Relaxed surfaces of KSrLaTe7 (Cmcm)

Miller indices refer to the conventional cell with roughly a = 4.5 Å, b = 68.5 Å, c = 4.5 Å. A slab's termination, or an adsorbate's site, needn't be the most stable one. Unless it was free, the lattice is the bulk crystal's, which may come from another functional.

A (010) slab (2 K, 2 La, 2 Sr and 14 Te atoms), relaxed in r2SCAN+rVV10:
20
Lattice="4.525 0 0 0 4.5399 0 0 0 45.9143" pbc="T T F"
Te 1.131 0 7.826
Te 3.394 2.27 7.829
Sr 3.394 0 10.292
Te 1.131 0 12.83
Te 3.394 2.27 12.827
K 1.131 2.27 15.568
Te 1.131 0 18.315
Te 3.394 2.27 18.317
La 3.394 0 20.868
Te 1.131 2.27 21.731
Te 3.394 0 24.183
La 1.131 2.27 25.046
Te 1.131 0 27.597
Te 3.394 2.27 27.599
K 3.394 0 30.347
Te 1.131 0 33.087
Te 3.394 2.27 33.084
Sr 1.131 2.27 35.622
Te 1.131 0 38.085
Te 3.394 2.27 38.088
